Relaxed structures: C2/m BaBiO3(20-1) on P-3m1 HfS2(0001)

2 cells of BaBiO3(20-1) on 6 of HfS2(0001), with [1-12] along [1-100]; the film is strained by +2.5% and +2.0% in the plane and −1.8% along its normal. The learned potential PET-MAD placed the film on the substrate, for up to three pairs of terminations. DFT then relaxed up to 6 Å on each side of the interface, with the rest of the substrate held and the rest of the film rigid, and the same atoms of each slab alone.

The interface (20 Ba, 20 Bi, 24 Hf, 60 O and 48 S atoms), relaxed in r2SCAN+rVV10:
172
Lattice="0 6.287 0 -10.8895 0 0 0 0 60.48" pbc="T T F"
S -9.076 1.04 6.745
S -5.446 1.04 6.745
S -1.817 1.04 6.745
S -7.261 4.183 6.745
S -3.631 4.183 6.745
S -0.002 4.183 6.745
Hf -9.08 3.13 8.181
Hf -5.45 3.13 8.181
Hf -1.82 3.13 8.181
Hf -7.265 6.273 8.181
Hf -3.635 6.273 8.181
Hf -0.005 6.273 8.181
S -7.263 2.088 9.615
S -3.633 2.088 9.615
S -0.003 2.088 9.615
S -9.078 5.232 9.615
S -5.448 5.232 9.615
S -1.818 5.232 9.615
S -9.075 1.048 12.626
S -5.445 1.048 12.626
S -1.815 1.048 12.626
S -7.26 4.191 12.626
S -3.63 4.191 12.626
S 0 4.191 12.626
Hf -7.26 0 14.062
Hf -3.63 0 14.062
Hf 0 0 14.062
Hf -9.075 3.143 14.062
Hf -5.445 3.143 14.062
Hf -1.815 3.143 14.062
S -7.26 2.096 15.498
S -3.63 2.096 15.498
S 0 2.096 15.498
S -9.075 5.239 15.498
S -5.445 5.239 15.498
S -1.815 5.239 15.498
S -9.075 1.048 18.511
S -5.445 1.048 18.511
S -1.815 1.048 18.511
S -7.26 4.191 18.511
S -3.63 4.191 18.511
S 0 4.191 18.511
Hf -7.26 0 19.947
Hf -3.63 0 19.947
Hf 0 0 19.947
Hf -9.075 3.143 19.947
Hf -5.445 3.143 19.947
Hf -1.815 3.143 19.947
S -7.26 2.096 21.383
S -3.63 2.096 21.383
S 0 2.096 21.383
S -9.075 5.239 21.383
S -5.445 5.239 21.383
S -1.815 5.239 21.383
S -9.046 1.079 24.345
S -1.833 1.076 24.336
S 0.001 4.208 24.336
S -5.448 1.1 24.38
S -7.239 4.235 24.372
S -3.647 4.226 24.371
Hf -10.882 0.028 25.725
Hf -7.241 0.048 25.82
Hf -3.648 0.045 25.793
Hf -9.056 3.177 25.767
Hf -5.45 3.196 25.839
Hf -1.824 3.17 25.76
S -0.006 2.103 27.211
S -9.076 5.282 27.223
S -1.807 5.289 27.227
S -3.609 2.14 27.268
S -7.275 2.15 27.281
S -5.438 5.294 27.284
Bi -10.864 4.168 29.656
Ba -2.45 0.876 30.391
Ba -6.862 4.03 30.55
O -7.561 0.398 30.555
O -4.44 5.447 30.591
O -9.603 2.888 30.713
O -1.713 3.563 30.654
O -4.516 2.426 30.943
O -10.627 5.872 30.887
Bi -9.078 0.955 31.743
Bi -3.575 4.039 31.792
O -7.771 2.439 32.729
O -2.544 5.697 32.709
Ba -5.534 0.832 32.838
Ba -0.01 4.077 33.089
O -5.311 4.317 33.125
O -10.573 1.322 33.163
O -8.304 5.711 33.162
O -2.685 2.763 33.252
Bi -1.824 0.917 34.224
Bi -7.238 4.016 34.213
O -3.826 0.643 35.302
O -6.416 2.15 35.292
O -9.27 3.787 35.302
O -0.972 5.294 35.292
Ba -9.027 0.945 35.427
Ba -3.582 4.088 35.427
O -0.947 2.308 35.861
O -6.391 5.452 35.861
Bi -5.423 0.884 36.692
Bi -10.868 4.027 36.692
O -4.457 2.607 37.521
O -9.902 5.751 37.521
Ba -1.822 0.819 37.957
Ba -7.267 3.963 37.957
O -7.019 1.13 38.078
O -9.875 2.758 38.089
O -1.575 4.274 38.078
O -4.43 5.902 38.089
Bi -9.07 0.852 39.16
Bi -3.626 3.996 39.16
O -0.23 0.584 40.238
O -2.821 2.091 40.228
O -5.675 3.727 40.238
O -8.266 5.234 40.228
Ba -5.431 0.885 40.363
Ba -10.876 4.028 40.363
O -8.241 2.248 40.797
O -2.796 5.392 40.797
Bi -1.828 0.824 41.628
Bi -7.272 3.967 41.628
O -0.862 2.547 42.457
O -6.307 5.691 42.457
Ba -9.116 0.76 42.893
Ba -3.671 3.903 42.893
O -3.424 1.07 43.014
O -6.279 2.698 43.025
O -8.869 4.214 43.014
O -0.835 5.842 43.025
Bi -5.475 0.793 44.097
Bi -0.03 3.936 44.097
O -7.524 0.524 45.175
O -10.115 2.031 45.164
O -2.08 3.667 45.175
O -4.67 5.174 45.164
Ba -1.836 0.825 45.299
Ba -7.281 3.969 45.299
O -4.646 2.188 45.733
O -10.09 5.332 45.733
Bi -9.122 0.764 46.564
Bi -3.677 3.908 46.564
O -8.156 2.488 47.393
O -2.711 5.631 47.393
Ba -5.521 0.7 47.83
Ba -0.076 3.843 47.83
O -10.718 1.011 47.95
O -2.684 2.639 47.961
O -5.274 4.154 47.95
O -8.129 5.782 47.961
Bi -1.887 0.703 49.022
Bi -7.292 3.913 48.997
O -3.913 0.701 50.078
O -9.418 3.941 50.139
Ba -9.128 0.757 50.199
O -1.18 5.163 50.206
O -6.623 2.099 50.337
Ba -3.564 3.706 50.478
O -6.615 5.442 50.48
O -0.937 2.116 50.708
Bi -5.535 0.661 51.502
Bi -0.034 3.855 51.559
O -10.205 5.937 52.427
O -4.659 2.22 52.484
O -4.563 5.419 52.462
Ba -2.176 0.375 52.573
Ba -6.745 3.825 52.641
O -9.406 2.646 52.7
O -1.56 4.044 52.84
O -7.292 0.502 52.944
Bi -9.154 0.847 53.744

The strained slab of C2/m BaBiO3(20-1) alone (20 Ba, 20 Bi and 60 O atoms), relaxed in r2SCAN+rVV10:
100
Lattice="0 6.287 0 -10.8895 0 0 0 0 38.4" pbc="T T F"
Bi -10.875 4.236 7.092
O -7.636 0.417 8
O -1.691 3.647 8.108
Ba -2.328 0.975 8.241
O -9.604 3.018 8.161
Ba -6.918 4.117 8.243
O -4.394 5.591 8.209
O -10.673 5.926 8.295
O -4.555 2.523 8.445
Bi -9.075 0.98 9.271
Bi -3.601 4.094 9.344
O -7.794 2.424 10.23
O -2.477 5.612 10.346
Ba -5.513 0.907 10.408
O -10.64 1.364 10.589
Ba -0.002 4.116 10.595
O -8.387 5.731 10.629
O -2.727 2.669 10.695
O -5.285 4.356 10.684
Bi -1.832 0.918 11.844
Bi -7.249 4.033 11.804
O -3.839 0.645 12.872
O -6.429 2.152 12.861
O -9.283 3.789 12.872
O -0.985 5.296 12.861
Ba -9.04 0.946 12.996
Ba -3.595 4.09 12.996
O -0.96 2.31 13.431
O -6.404 5.453 13.431
Bi -5.436 0.885 14.261
Bi -10.881 4.029 14.261
O -4.47 2.609 15.091
O -9.915 5.752 15.091
Ba -1.835 0.821 15.527
Ba -7.28 3.965 15.527
O -7.032 1.132 15.648
O -1.588 4.275 15.648
O -9.888 2.76 15.659
O -4.443 5.903 15.659
Bi -9.083 0.854 16.73
Bi -3.639 3.997 16.73
O -0.243 0.585 17.808
O -2.834 2.092 17.797
O -5.688 3.729 17.808
O -8.279 5.236 17.797
Ba -5.444 0.886 17.932
Ba 0 4.03 17.932
O -8.254 2.25 18.367
O -2.809 5.394 18.367
Bi -1.841 0.826 19.197
Bi -7.285 3.969 19.197
O -0.875 2.549 20.027
O -6.32 5.693 20.027
Ba -9.129 0.761 20.463
Ba -3.684 3.905 20.463
O -3.437 1.072 20.584
O -6.292 2.7 20.595
O -8.882 4.216 20.584
O -0.848 5.843 20.595
Bi -5.488 0.794 21.666
Bi -0.043 3.938 21.666
O -7.537 0.525 22.744
O -10.128 2.033 22.733
O -2.093 3.669 22.744
O -4.684 5.176 22.733
Ba -1.849 0.827 22.868
Ba -7.294 3.97 22.868
O -4.658 2.19 23.303
O -10.103 5.334 23.303
Bi -9.135 0.766 24.133
Bi -3.69 3.909 24.133
O -8.169 2.489 24.963
O -2.724 5.633 24.963
Ba -5.534 0.702 25.399
Ba -0.089 3.845 25.399
O -10.731 1.012 25.52
O -2.697 2.64 25.531
O -5.287 4.156 25.52
O -8.142 5.784 25.531
Bi -1.9 0.704 26.592
Bi -7.305 3.915 26.566
O -3.926 0.702 27.647
O -9.431 3.943 27.709
Ba -9.141 0.758 27.769
O -1.193 5.164 27.776
O -6.636 2.101 27.907
Ba -3.577 3.708 28.047
O -6.628 5.443 28.049
O -0.95 2.117 28.278
Bi -5.548 0.663 29.072
Bi -0.047 3.857 29.129
O -4.576 5.421 30.032
O -10.218 5.939 29.996
Ba -2.189 0.377 30.142
O -4.672 2.221 30.053
Ba -6.758 3.827 30.21
O -9.419 2.648 30.27
O -1.573 4.046 30.409
O -7.305 0.503 30.513
Bi -9.167 0.849 31.313

The interface (20 Ba, 20 Bi, 24 Hf, 60 O and 48 S atoms), relaxed in r2SCAN+rVV10:
172
Lattice="0 6.287 0 -10.8895 0 0 0 0 60.48" pbc="T T F"
S -9.076 1.04 6.689
S -5.446 1.04 6.689
S -1.817 1.04 6.689
S -7.261 4.183 6.689
S -3.631 4.183 6.689
S -0.002 4.183 6.689
Hf -9.08 3.13 8.124
Hf -5.45 3.13 8.124
Hf -1.82 3.13 8.124
Hf -7.265 6.273 8.124
Hf -3.635 6.273 8.124
Hf -0.005 6.273 8.124
S -7.263 2.088 9.559
S -3.633 2.088 9.559
S -0.003 2.088 9.559
S -9.078 5.232 9.559
S -5.448 5.232 9.559
S -1.818 5.232 9.559
S -9.075 1.048 12.57
S -5.445 1.048 12.57
S -1.815 1.048 12.57
S -7.26 4.191 12.57
S -3.63 4.191 12.57
S 0 4.191 12.57
Hf -7.26 0 14.006
Hf -3.63 0 14.006
Hf 0 0 14.006
Hf -9.075 3.143 14.006
Hf -5.445 3.143 14.006
Hf -1.815 3.143 14.006
S -7.26 2.096 15.442
S -3.63 2.096 15.442
S 0 2.096 15.442
S -9.075 5.239 15.442
S -5.445 5.239 15.442
S -1.815 5.239 15.442
S -9.075 1.048 18.455
S -5.445 1.048 18.455
S -1.815 1.048 18.455
S -7.26 4.191 18.455
S -3.63 4.191 18.455
S 0 4.191 18.455
Hf -7.26 0 19.891
Hf -3.63 0 19.891
Hf 0 0 19.891
Hf -9.075 3.143 19.891
Hf -5.445 3.143 19.891
Hf -1.815 3.143 19.891
S -7.26 2.096 21.327
S -3.63 2.096 21.327
S 0 2.096 21.327
S -9.075 5.239 21.327
S -5.445 5.239 21.327
S -1.815 5.239 21.327
S -1.764 1.048 24.276
S -9.039 1.07 24.322
S -5.438 1.052 24.281
S -10.832 4.205 24.307
S -7.25 4.208 24.32
S -3.605 4.187 24.274
Hf -10.843 0.021 25.741
Hf -3.601 0.007 25.67
Hf -5.426 3.147 25.712
Hf -1.771 3.146 25.693
Hf -7.239 0.024 25.754
Hf -9.044 3.161 25.782
S -3.599 2.083 27.147
S -1.78 5.25 27.147
S -10.88 2.117 27.205
S -7.209 2.116 27.215
S -9.047 5.266 27.23
S -5.405 5.263 27.169
Bi -3.493 4.322 29.606
O -3.096 6.212 30.302
Ba -10.286 3.974 30.442
Ba -5.658 1.138 30.625
O -7.866 2.811 30.606
O -10.707 1.367 30.72
O -2.133 3.316 30.81
O -7.699 5.851 30.891
O -5.062 3.972 31
Bi -1.639 1.214 31.643
Bi -7.054 4.189 31.857
Ba -9.017 1.055 32.729
O -3.823 0.936 32.868
O -9.04 4.037 32.897
O -0.83 5.598 32.887
O -6.52 2.384 32.996
Ba -3.344 4.386 33.101
O -0.844 2.548 33.39
O -6.211 5.467 33.381
Bi -10.736 4.247 34.214
Bi -5.323 1.114 34.258
O -4.342 2.808 35.068
O -9.787 5.951 35.068
Ba -1.707 1.02 35.504
Ba -7.152 4.163 35.504
O -6.904 1.331 35.625
O -9.76 2.959 35.636
O -1.46 4.474 35.625
O -4.315 6.102 35.636
Bi -8.955 1.053 36.707
Bi -3.511 4.196 36.707
O -0.115 0.784 37.785
O -2.706 2.291 37.774
O -5.56 3.928 37.785
O -8.151 5.435 37.774
Ba -5.316 1.085 37.909
Ba -10.761 4.229 37.909
O -8.126 2.449 38.344
O -2.681 5.592 38.344
Bi -1.713 1.024 39.174
Bi -7.157 4.168 39.174
O -0.747 2.748 40.004
O -6.192 5.892 40.004
Ba -9.001 0.96 40.44
Ba -3.556 4.104 40.44
O -3.309 1.271 40.561
O -6.164 2.899 40.572
O -8.754 4.415 40.561
O -0.72 6.042 40.572
Bi -5.36 0.993 41.643
Bi -10.805 4.137 41.643
O -7.409 0.724 42.721
O -10 2.232 42.711
O -1.965 3.868 42.721
O -4.556 5.375 42.711
Ba -1.721 1.026 42.845
Ba -7.166 4.169 42.845
O -4.53 2.389 43.28
O -9.975 5.533 43.28
Bi -9.007 0.965 44.111
Bi -3.562 4.108 44.111
O -8.041 2.688 44.94
O -2.596 5.832 44.94
Ba -5.406 0.9 45.376
Ba -10.851 4.044 45.376
O -10.603 1.211 45.497
O -2.569 2.839 45.508
O -5.158 4.355 45.497
O -8.014 5.983 45.508
Bi -1.765 0.933 46.579
Bi -7.209 4.077 46.579
O -6.405 2.172 47.647
O -0.96 5.315 47.647
O -3.814 0.665 47.657
O -9.259 3.808 47.657
Ba -9.015 0.966 47.781
Ba -3.571 4.109 47.781
O -0.935 2.329 48.216
O -6.38 5.473 48.216
Bi -10.845 4.019 49
Bi -5.435 0.888 49.056
O -4.393 2.579 49.902
O -9.917 5.933 49.911
Ba -1.956 0.739 50.221
O -9.657 2.729 50.243
O -7.141 1.16 50.34
O -1.399 4.247 50.422
Ba -7.165 4.066 50.543
O -4.514 5.881 50.452
Bi -9.124 0.962 51.411
Bi -3.664 3.83 51.701
O -0.226 1.17 52.309
O -8.42 5.617 52.395
O -5.511 3.635 52.546
O -3.132 1.718 52.595
O -8.33 2.357 52.648
Ba -10.52 4.04 52.551
Ba -5.893 1.067 52.716
O -2.018 5.21 53.269
Bi -1.697 0.839 53.809

The strained slab of C2/m BaBiO3(20-1) alone (20 Ba, 20 Bi and 60 O atoms), relaxed in r2SCAN+rVV10:
100
Lattice="0 6.287 0 -10.8895 0 0 0 0 38.4" pbc="T T F"
Bi -3.575 4.276 7.028
O -3.252 6.183 7.594
O -7.858 2.79 8.185
Ba -10.303 4.084 8.162
Ba -5.644 1.079 8.303
O -10.656 1.482 8.296
O -2.156 3.389 8.256
O -5.057 3.954 8.502
O -7.75 5.813 8.458
Bi -1.605 1.305 9.15
Bi -7.048 4.167 9.419
Ba -9.004 1.075 10.314
O -3.848 0.899 10.425
O -0.748 5.525 10.37
O -9.004 3.99 10.514
O -6.495 2.394 10.578
Ba -3.334 4.398 10.612
O -0.871 2.54 10.922
O -6.203 5.461 10.907
Bi -5.308 1.114 11.839
Bi -10.727 4.244 11.788
O -4.338 2.805 12.626
O -9.783 5.949 12.626
Ba -1.703 1.017 13.062
Ba -7.148 4.161 13.062
O -6.9 1.328 13.183
O -9.756 2.956 13.194
O -1.455 4.471 13.183
O -4.311 6.099 13.194
Bi -8.951 1.05 14.265
Bi -3.507 4.194 14.265
O -0.111 0.781 15.343
O -2.702 2.288 15.332
O -5.556 3.925 15.343
O -8.147 5.432 15.332
Ba -5.312 1.083 15.467
Ba -10.757 4.226 15.467
O -8.122 2.446 15.902
O -2.677 5.59 15.902
Bi -1.709 1.022 16.733
Bi -7.153 4.165 16.733
O -0.743 2.745 17.562
O -6.188 5.889 17.562
Ba -8.997 0.958 17.998
Ba -3.552 4.101 17.998
O -3.305 1.268 18.119
O -6.16 2.896 18.13
O -8.75 4.412 18.119
O -0.716 6.04 18.13
Bi -5.356 0.99 19.201
Bi -10.801 4.134 19.201
O -7.405 0.722 20.279
O -9.996 2.229 20.269
O -1.961 3.865 20.279
O -4.551 5.372 20.269
Ba -1.717 1.023 20.404
Ba -7.162 4.167 20.404
O -4.526 2.386 20.838
O -9.971 5.53 20.838
Bi -9.003 0.962 21.669
Bi -3.558 4.106 21.669
O -8.037 2.686 22.498
O -2.592 5.829 22.498
Ba -5.402 0.898 22.934
Ba -10.846 4.041 22.934
O -10.599 1.209 23.055
O -2.565 2.837 23.066
O -5.154 4.352 23.055
O -8.01 5.98 23.066
Bi -1.761 0.931 24.137
Bi -7.205 4.074 24.137
O -3.81 0.662 25.215
O -6.401 2.169 25.205
O -9.255 3.806 25.215
O -0.956 5.312 25.205
Ba -9.011 0.963 25.34
Ba -3.566 4.107 25.34
O -0.931 2.327 25.774
O -6.376 5.47 25.774
Bi -5.431 0.885 26.614
Bi -10.841 4.016 26.558
O -4.389 2.576 27.46
O -9.913 5.93 27.469
Ba -1.952 0.736 27.779
O -9.653 2.726 27.802
O -7.137 1.157 27.899
O -1.395 4.245 27.98
O -4.51 5.878 28.01
Ba -7.161 4.063 28.101
Bi -9.12 0.96 28.969
Bi -3.66 3.828 29.259
O -0.222 1.168 29.867
O -8.416 5.614 29.953
O -5.506 3.632 30.104
Ba -10.516 4.038 30.109
O -3.128 1.715 30.153
O -8.326 2.354 30.206
Ba -5.889 1.065 30.274
O -2.014 5.207 30.827
Bi -1.692 0.836 31.367
